Relaxed crystal structures

Li2La2Ge3 (Cmcm), relaxed in r2SCAN+rVV10:
{"group": "Cmcm", "cell": {"a": 4.534, "b": 18.965, "c": 7.002}, "sites": [["La", "4c", 0, 0.4479, 0.25], ["La", "4c", 0, 0.6601, 0.25], ["Ge", "8f", 0, 0.0605, 0.0706], ["Ge", "4c", 0, 0.2802, 0.25], ["Li", "8f", 0, 0.1895, 0.5616]]}

La2MgGe2 (P4/mbm), relaxed in r2SCAN+rVV10:
{"group": "P4/mbm", "cell": {"a": 7.582, "c": 4.497}, "sites": [["La", "4h", 0.179, 0.679, 0.5], ["Ge", "4g", 0.3815, 0.8815, 0], ["Mg", "2a", 0, 0, 0]]}

Ca2La3Ge3 (P63/mcm), relaxed in r2SCAN+rVV10:
{"group": "P6_3/mcm", "cell": {"a": 8.955, "c": 6.672}, "sites": [["Ca", "4d", "1/3", "2/3", 0], ["La", "6g", 0.2701, 0, 0.25], ["Ge", "6g", 0.6204, 0, 0.25]]}

La2GeCl2 (C2/m), relaxed in r2SCAN+rVV10:
{"group": "I2/m", "cell": {"a": 11.776, "b": 4.242, "c": 11.792, "beta": 99.9}, "sites": [["La", "4i", 0.7467, 0, 0.0841], ["La", "4i", 0.076, 0, 0.1603], ["Ge", "4i", 0.9023, 0.5, 0.0321], ["Cl", "4i", 0.894, 0, 0.3176], ["Cl", "4i", 0.3393, 0, 0.1627]]}

La3Ge2Cl3 (C2/m), relaxed in r2SCAN+rVV10:
{"group": "I2/m", "cell": {"a": 15.716, "b": 4.246, "c": 13.765, "beta": 104.94}, "sites": [["La", "4i", 0.8952, 0, 0.3333], ["La", "4i", 0.1137, 0, 0.9574], ["La", "4i", 0.1151, 0, 0.2508], ["Ge", "4i", 0.0512, 0.5, 0.0872], ["Ge", "4i", 0.9602, 0.5, 0.2142], ["Cl", "4i", 0.2634, 0, 0.857], ["Cl", "4i", 0.2614, 0, 0.1432], ["Cl", "4i", 0.0831, 0, 0.4492]]}

La3Ge2Br3 (C2/m), relaxed in r2SCAN+rVV10:
{"group": "I2/m", "cell": {"a": 16.389, "b": 4.239, "c": 14.163, "beta": 104.57}, "sites": [["La", "4i", 0.8983, 0, 0.3278], ["La", "4i", 0.1087, 0, 0.9569], ["La", "4i", 0.1109, 0, 0.2447], ["Ge", "4i", 0.0489, 0.5, 0.0848], ["Ge", "4i", 0.9618, 0.5, 0.2101], ["Br", "4i", 0.2626, 0, 0.8603], ["Br", "4i", 0.2603, 0, 0.1409], ["Br", "4i", 0.0833, 0, 0.4484]]}

La3Ge2Br2Cl (C2/m), no spin, relaxed in r2SCAN+rVV10:
{"group": "I2/m", "cell": {"a": 16.33, "b": 4.259, "c": 13.859, "beta": 104.25}, "sites": [["La", "4i", 0.9002, 0, 0.3354], ["La", "4i", 0.1078, 0, 0.9553], ["La", "4i", 0.1105, 0, 0.2491], ["Ge", "4i", 0.0495, 0.5, 0.0863], ["Ge", "4i", 0.9619, 0.5, 0.2144], ["Br", "4i", 0.2636, 0, 0.8617], ["Br", "4i", 0.2609, 0, 0.139], ["Cl", "4i", 0.0785, 0, 0.4469]]}

La3Ge2BrCl2 (C2/m), no spin, relaxed in r2SCAN+rVV10:
{"group": "I2/m", "cell": {"a": 16.084, "b": 4.246, "c": 13.836, "beta": 105.66}, "sites": [["La", "4i", 0.9013, 0, 0.3335], ["La", "4i", 0.1103, 0, 0.9589], ["La", "4i", 0.116, 0, 0.252], ["Ge", "4i", 0.051, 0.5, 0.0874], ["Ge", "4i", 0.9634, 0.5, 0.2138], ["Br", "4i", 0.2648, 0, 0.8631], ["Cl", "4i", 0.2592, 0, 0.1442], ["Cl", "4i", 0.0822, 0, 0.449]]}

La3Ge2Cl3 (C2/m), relaxed in r2SCAN+rVV10:
{"group": "C2/m", "cell": {"a": 11.092, "b": 4.114, "c": 9.762, "beta": 113.85}, "sites": [["La", "2a", 0, 0, 0], ["La", "4i", 0.1775, 0, 0.7045], ["Ge", "4i", 0.3206, 0, 0.0605], ["Cl", "2d", 0, 0.5, 0.5], ["Cl", "4i", 0.1432, 0, 0.3354]]}

La3Ge2Br2Cl (C2/m), no spin, relaxed in r2SCAN+rVV10:
{"group": "C2/m", "cell": {"a": 11.165, "b": 4.099, "c": 10.501, "beta": 115.48}, "sites": [["La", "2a", 0, 0, 0], ["La", "4i", 0.1614, 0, 0.7195], ["Ge", "4i", 0.3215, 0, 0.055], ["Cl", "2d", 0, 0.5, 0.5], ["Br", "4i", 0.1463, 0, 0.3266]]}

La3Ge2Br3 (P21/m), no spin, relaxed in r2SCAN+rVV10:
{"group": "P2_1/m", "cell": {"a": 10.885, "b": 4.079, "c": 10.934, "beta": 91.28}, "sites": [["La", "2e", 0.1159, 0.75, 0.8931], ["La", "2e", 0.3805, 0.75, 0.1785], ["La", "2e", 0.8641, 0.75, 0.6127], ["Ge", "2e", 0.1882, 0.25, 0.095], ["Ge", "2e", 0.9162, 0.25, 0.8102], ["Br", "2e", 0.4075, 0.75, 0.8858], ["Br", "2e", 0.1584, 0.75, 0.6014], ["Br", "2e", 0.4108, 0.25, 0.39]]}

La3Ge2IBr2 (C2/m), relaxed in r2SCAN+rVV10:
{"group": "I2/m", "cell": {"a": 16.842, "b": 4.26, "c": 14.298, "beta": 105.38}, "sites": [["La", "4i", 0.9054, 0, 0.3272], ["La", "4i", 0.1043, 0, 0.959], ["La", "4i", 0.1118, 0, 0.2453], ["Ge", "4i", 0.0487, 0.5, 0.0853], ["Ge", "4i", 0.9652, 0.5, 0.2088], ["I", "4i", 0.2643, 0, 0.8681], ["Br", "4i", 0.2583, 0, 0.1428], ["Br", "4i", 0.0818, 0, 0.4469]]}

La3Ge2Br3 (C2/m), relaxed in r2SCAN:
{"group": "I2/m", "cell": {"a": 16.471, "b": 4.283, "c": 14.214, "beta": 104.57}, "sites": [["La", "4i", 0.8982, 0, 0.3267], ["La", "4i", 0.1081, 0, 0.9574], ["La", "4i", 0.1101, 0, 0.2442], ["Ge", "4i", 0.0488, 0.5, 0.0849], ["Ge", "4i", 0.9614, 0.5, 0.2097], ["Br", "4i", 0.2629, 0, 0.8602], ["Br", "4i", 0.2605, 0, 0.1419], ["Br", "4i", 0.0825, 0, 0.4478]]}
